Relaxed structures: Fm-3m HfB12(111) on P63/mmc Ti(0001)

1 cell of HfB12(111) on 3 of Ti(0001), with [1-10] along [1-100]; the film is strained by −2.5% and −2.5% in the plane and +0.6% along its normal. The learned potential PET-MAD placed the film on the substrate, for up to three pairs of terminations. DFT then relaxed up to 6 Å on each side of the interface, with the rest of the substrate held and the rest of the film rigid, and the same atoms of each slab alone.

The strained slab of Fm-3m HfB12(111) alone (36 B and 3 Hf atoms), relaxed in r2SCAN+rVV10:
39
Lattice="0 5.0749 0 -4.395 -2.5375 0 0 0 25.6" pbc="T T F"
B -0.195 2.013 7.046
B -3.144 0.299 7.062
B -1.736 -0.563 7.401
B -0.112 0.372 7.384
B -3.093 1.984 7.383
B -1.663 2.832 7.354
B -2.488 0.771 8.639
B -0.924 1.702 8.643
B -0.967 -0.005 8.824
Hf -2.962 -1.636 9.491
B -3.382 0.804 10.106
B -0.502 2.486 10.098
B -0.484 4.22 10.157
B -4.391 -2.519 11.576
B -4.391 -0.888 11.576
B -1.488 -0.841 11.576
B -2.899 -0.025 11.577
B -2.9 1.696 11.574
B -1.488 2.511 11.575
B -3.89 -0.034 13.024
B -3.889 1.7 13.024
B -0.999 3.373 13.024
Hf -1.462 0.835 13.714
B -3.427 -0.835 14.399
B -3.426 2.502 14.399
B -1.923 3.372 14.399
B -0.019 1.694 15.85
B -2.925 0.015 15.851
B -2.925 1.653 15.851
B -1.436 2.513 15.85
B -1.435 4.23 15.852
B -0.017 5.049 15.852
B -3.913 -1.701 17.315
B -2.43 -0.846 17.315
B -2.43 2.519 17.315
Hf -4.389 0.839 17.718
B -1.923 0.034 18.613
B -0.539 0.832 18.611
B -1.921 1.632 18.607
